Relaxed crystal structures

CeOs2B2C (I4/mmm), relaxed in r2SCAN:
{"group": "I4/mmm", "cell": {"a": 3.708, "c": 11.13}, "sites": [["Ce", "2a", 0, 0, 0], ["Os", "4d", 0, 0.5, 0.25], ["B", "4e", 0, 0, 0.3632], ["C", "2b", 0, 0, 0.5]]}

LaOs2B2C (I4/mmm), no spin, relaxed in r2SCAN:
{"group": "I4/mmm", "cell": {"a": 3.765, "c": 11.174}, "sites": [["La", "2a", 0, 0, 0], ["Os", "4d", 0, 0.5, 0.25], ["B", "4e", 0, 0, 0.3645], ["C", "2b", 0, 0, 0.5]]}

YRh2B2C (I4/mmm), no spin, relaxed in r2SCAN:
{"group": "I4/mmm", "cell": {"a": 3.769, "c": 10.343}, "sites": [["Y", "2a", 0, 0, 0], ["Rh", "4d", 0, 0.5, 0.25], ["B", "4e", 0, 0, 0.3555], ["C", "2b", 0, 0, 0.5]]}

CeRu2B2C (I4/mmm), no spin, relaxed in r2SCAN:
{"group": "I4/mmm", "cell": {"a": 3.716, "c": 10.901}, "sites": [["Ce", "2a", 0, 0, 0], ["Ru", "4d", 0, 0.5, 0.25], ["B", "4e", 0, 0, 0.3615], ["C", "2b", 0, 0, 0.5]]}

YRu2B2C (I4/mmm), no spin, relaxed in r2SCAN:
{"group": "I4/mmm", "cell": {"a": 3.646, "c": 11.131}, "sites": [["Y", "2a", 0, 0, 0], ["Ru", "4d", 0, 0.5, 0.25], ["B", "4e", 0, 0, 0.3661], ["C", "2b", 0, 0, 0.5]]}

CeRu2B2C (I4/mmm), relaxed in r2SCAN:
{"group": "I4/mmm", "cell": {"a": 3.719, "c": 10.895}, "sites": [["Ce", "2a", 0, 0, 0], ["Ru", "4d", 0, 0.5, 0.25], ["B", "4e", 0, 0, 0.3614], ["C", "2b", 0, 0, 0.5]]}
